Relaxed structures: I4/mmm Sr2ZnN2(001) on Pm-3m Sr3BiN(100)

4 cells of Sr2ZnN2(001) on 2 of Sr3BiN(100), with [1-10] along [001]; the film is strained by −4.1% and −4.1% in the plane and +2.2% along its normal. The learned potential PET-MAD placed the film on the substrate, for up to three pairs of terminations. DFT then relaxed up to 6 Å on each side of the interface, with the rest of the substrate held and the rest of the film rigid, and the same atoms of each slab alone.

The strained slab of I4/mmm Sr2ZnN2(001) alone (32 N, 32 Sr and 16 Zn atoms), relaxed in r2SCAN+rVV10:
80
Lattice="0 5.2091 0 -10.4183 0 0 0 0 38.4" pbc="T T F"
Sr -7.952 2.598 7.278
Sr -2.743 2.598 7.279
Sr -5.347 5.202 7.279
Sr -0.138 5.202 7.278
N -5.348 2.597 7.604
N -0.139 2.597 7.603
N -7.952 5.202 7.603
N -2.743 5.202 7.603
Zn -5.349 2.596 9.424
Zn -0.14 2.596 9.423
Zn -7.954 5.2 9.424
Zn -2.745 5.2 9.424
N -5.351 2.594 11.248
N -0.142 2.594 11.248
N -7.955 5.199 11.248
N -2.746 5.199 11.248
Sr -7.955 2.594 11.481
Sr -2.746 2.594 11.482
Sr -5.35 5.199 11.481
Sr -0.141 5.199 11.48
Sr -5.351 2.595 13.863
Sr -0.141 2.595 13.863
Sr -7.955 5.2 13.863
Sr -2.746 5.2 13.863
N -7.955 2.594 14.105
N -2.746 2.594 14.105
N -5.35 5.198 14.105
N -0.141 5.198 14.105
Zn -7.955 2.595 15.932
Zn -2.746 2.595 15.932
Zn -5.35 5.2 15.932
Zn -0.141 5.2 15.932
N -7.953 2.597 17.758
N -2.744 2.597 17.758
N -5.348 5.202 17.758
N -0.139 5.202 17.758
Sr -5.349 2.597 17.998
Sr -0.14 2.597 17.998
Sr -7.953 5.202 17.998
Sr -2.744 5.202 17.998
Sr -7.955 2.595 20.397
Sr -2.746 2.595 20.397
Sr -5.351 5.2 20.397
Sr -0.141 5.2 20.397
N -5.35 2.594 20.638
N -0.141 2.594 20.638
N -7.955 5.198 20.638
N -2.746 5.198 20.638
Zn -5.35 2.595 22.465
Zn -0.141 2.595 22.465
Zn -7.955 5.2 22.465
Zn -2.746 5.2 22.465
N -5.348 2.597 24.292
N -0.139 2.597 24.292
N -7.953 5.202 24.292
N -2.744 5.202 24.292
Sr -7.953 2.597 24.531
Sr -2.744 2.597 24.531
Sr -5.349 5.202 24.531
Sr -0.14 5.202 24.531
Sr -5.355 2.595 26.926
Sr -0.146 2.595 26.926
Sr -7.96 5.2 26.926
Sr -2.75 5.2 26.926
N -7.959 2.594 27.142
N -2.749 2.594 27.142
N -5.354 5.198 27.142
N -0.145 5.198 27.142
Zn -7.955 2.597 28.966
Zn -2.746 2.597 28.966
Zn -5.351 5.202 28.966
Zn -0.142 5.202 28.966
N -7.951 2.599 30.784
N -2.742 2.599 30.784
N -5.347 5.203 30.784
N -0.138 5.203 30.784
Sr -5.345 2.6 31.152
Sr -0.136 2.6 31.152
Sr -7.95 5.205 31.152
Sr -2.741 5.205 31.152
